Relaxed point defects in Cs3Ta2As4O12Cl (R-3m)

Each is one defect in a periodic cell, named by the atoms that it adds and removes. Nearby atoms may have rearranged, and its site needn't be the most stable one. Unless it was free, the lattice is the bulk crystal's, which may come from another functional.

Ge in place of one As atom (As11Cl3Cs9GeO36Ta6, charge -1), loosely relaxed in r2SCAN:
66
Lattice="-8.31 4.7978 0 0 9.5955 0 -2.77 -1.5993 -16.2348" pbc="T T T"
Cs -5.54 3.196 -16.136
Cs -8.309 7.995 -16.136
Cs -2.77 7.994 -16.149
O -4.194 0.792 -14.35
O -8.292 3.227 -14.354
O -9.659 5.586 -14.354
O -4.136 5.554 -14.356
O -5.555 8.027 -14.36
O -2.762 3.221 -14.348
O -6.951 5.58 -14.347
O -9.72 10.365 -14.347
O -6.903 10.376 -14.341
As -8.292 4.802 -13.493
As -2.772 4.769 -13.491
As -5.56 9.598 -13.49
Ta -2.77 1.544 -13.212
Ta -5.496 6.419 -13.216
Ta -8.355 11.218 -13.207
O -2.771 0.012 -12.068
O -4.166 2.435 -12.053
O -5.57 4.762 -12.056
O -9.676 7.22 -12.051
O -6.957 7.191 -12.054
O -4.163 7.175 -12.077
O -8.289 9.558 -12.052
O -9.673 11.985 -12.057
O -6.883 2.384 -12.05
As -5.539 3.196 -11.28
As -8.308 7.989 -11.279
Ge -2.774 7.991 -11.166
Cs -8.32 4.788 -9.842
Cs -2.763 4.804 -9.841
Cs -5.53 9.595 -9.836
Cl -2.772 1.654 -8.054
Cl -5.587 6.374 -8.061
Cl -8.266 11.171 -8.059
Cs -2.772 8.002 -6.647
Cs -5.543 3.205 -6.526
Cs -8.311 8 -6.526
As -8.311 4.798 -4.955
As -2.767 4.805 -4.955
As -5.534 9.596 -4.955
O -1.36 0.792 -4.171
O -2.767 3.23 -4.176
O -6.947 5.587 -4.176
O -4.134 5.582 -4.17
O -1.403 5.586 -4.172
O -5.544 8.024 -4.173
O -6.898 10.384 -4.172
O -4.176 10.388 -4.172
O -8.305 12.822 -4.172
Ta -2.768 1.603 -2.988
Ta -5.539 6.398 -2.988
Ta -8.306 11.194 -2.987
As -5.538 3.205 -2.764
As -8.308 8.002 -2.764
As -2.767 8.003 -2.776
O -4.183 2.421 -1.905
O -1.354 2.421 -1.904
O -5.542 4.766 -1.896
O -6.955 7.214 -1.904
O -4.122 7.219 -1.913
O -1.413 7.219 -1.911
O -8.307 9.563 -1.898
O -2.767 9.563 -1.906
O -6.893 12.015 -1.903

Ge in place of one As atom (As11Cl3Cs9GeO36Ta6, charge +1), loosely relaxed in r2SCAN:
66
Lattice="-8.31 4.7978 0 0 9.5955 0 -2.77 -1.5993 -16.2348" pbc="T T T"
O -2.759 3.29 -14.392
O -7.005 5.569 -14.362
O -6.86 10.331 -14.368
O -4.15 0.747 -14.3
O -8.357 3.212 -14.278
O -9.72 5.51 -14.297
O -4.111 5.644 -14.261
O -5.449 8.006 -14.268
O -9.753 10.462 -14.268
As -8.336 4.782 -13.447
As -2.77 4.814 -13.442
As -5.512 9.58 -13.447
Ta -2.771 1.703 -13.293
Ta -8.215 11.139 -13.26
Ta -5.637 6.342 -13.249
O -6.855 2.358 -12.083
O -4.164 2.469 -12.119
O -5.605 4.743 -12.085
O -9.665 7.234 -12.127
O -6.973 7.192 -12.073
Ge -2.774 7.985 -12.054
O -8.28 9.544 -12.089
O -2.794 0.091 -11.889
O -4.234 7.122 -11.829
O -9.599 11.958 -11.849
As -5.529 3.185 -11.274
As -8.326 7.988 -11.274
Cs -8.406 4.722 -9.675
Cs -2.773 4.93 -9.65
Cs -5.445 9.512 -9.67
Cl -2.771 1.603 -8.173
Cl -5.554 6.386 -8.127
Cl -8.297 11.185 -8.132
Cs -5.535 3.196 -6.498
Cs -8.313 7.997 -6.497
Cs -2.771 8.002 -6.382
As -8.302 4.803 -4.946
As -2.768 4.798 -4.947
As -5.542 9.6 -4.945
O -1.362 0.783 -4.164
O -2.769 3.225 -4.169
O -6.946 5.589 -4.156
O -4.128 5.59 -4.165
O -1.41 5.591 -4.162
O -5.533 8.027 -4.164
O -6.903 10.385 -4.162
O -4.176 10.383 -4.163
O -8.313 12.823 -4.168
Ta -2.767 1.6 -2.995
Ta -5.534 6.401 -2.992
Ta -8.309 11.197 -2.994
As -5.536 3.207 -2.759
As -8.306 8.005 -2.759
As -2.766 8.005 -2.744
O -4.181 2.42 -1.894
O -1.353 2.421 -1.895
O -5.534 4.769 -1.885
O -6.949 7.221 -1.892
O -4.123 7.218 -1.883
O -1.41 7.217 -1.882
O -8.31 9.567 -1.886
O -2.769 9.569 -1.875
O -6.894 12.016 -1.894
Cs -8.306 4.798 -0.171
Cs -2.77 4.797 -0.125
Cs -5.541 9.599 -0.129

Ge in place of one As atom (As11Cl3Cs9GeO36Ta6, atomic moments summing to 0.7 μB), loosely relaxed in r2SCAN:
66
Lattice="-8.31 4.7978 0 0 9.5955 0 -2.77 -1.5993 -16.2348" pbc="T T T"
O -4.169 0.776 -14.291
O -8.314 3.212 -14.28
O -2.75 3.256 -14.345
O -9.708 5.533 -14.291
O -6.992 5.588 -14.33
O -4.137 5.593 -14.271
O -5.494 8.008 -14.277
O -6.885 10.347 -14.335
O -9.737 10.429 -14.275
As -5.543 9.591 -13.45
As -8.314 4.793 -13.448
As -2.77 4.787 -13.447
Ta -2.772 1.641 -13.205
Ta -5.587 6.368 -13.183
Ta -8.267 11.168 -13.187
Ge -2.773 7.985 -12.567
O -4.164 2.469 -12.054
O -9.658 7.219 -12.058
O -6.858 2.357 -12.028
O -5.612 4.743 -12.038
O -6.964 7.203 -12.021
O -8.291 9.543 -12.043
O -2.794 0.065 -11.921
O -4.208 7.139 -11.899
O -9.624 11.975 -11.904
As -5.535 3.188 -11.223
As -8.318 7.99 -11.223
Cs -8.659 4.592 -9.876
Cs -2.764 5.202 -9.862
Cs -5.196 9.382 -9.876
Cl -2.772 1.552 -8.061
Cl -5.493 6.422 -8.033
Cl -8.354 11.223 -8.037
Cs -5.534 3.2 -6.61
Cs -8.31 7.999 -6.608
Cs -2.769 8.005 -6.345
As -8.296 4.805 -4.939
As -2.767 4.794 -4.94
As -5.546 9.602 -4.939
O -1.362 0.779 -4.159
O -4.123 5.592 -4.151
O -1.411 5.594 -4.155
O -5.526 8.03 -4.15
O -4.173 10.379 -4.161
O -8.315 12.826 -4.156
O -2.767 3.228 -4.149
O -6.945 5.59 -4.141
O -6.899 10.384 -4.142
Ta -2.767 1.596 -2.989
Ta -5.531 6.401 -2.982
Ta -8.311 11.198 -2.985
As -5.536 3.205 -2.762
As -8.306 8.006 -2.762
As -2.768 8.002 -2.733
O -4.185 2.414 -1.896
O -1.35 2.418 -1.898
O -5.53 4.765 -1.886
O -6.948 7.227 -1.892
O -4.123 7.217 -1.87
O -1.41 7.216 -1.873
O -8.315 9.564 -1.885
O -2.769 9.567 -1.869
O -6.893 12.019 -1.894
Cs -8.304 4.802 -0.144
Cs -2.771 4.793 -0.017
Cs -5.541 9.601 -0.02
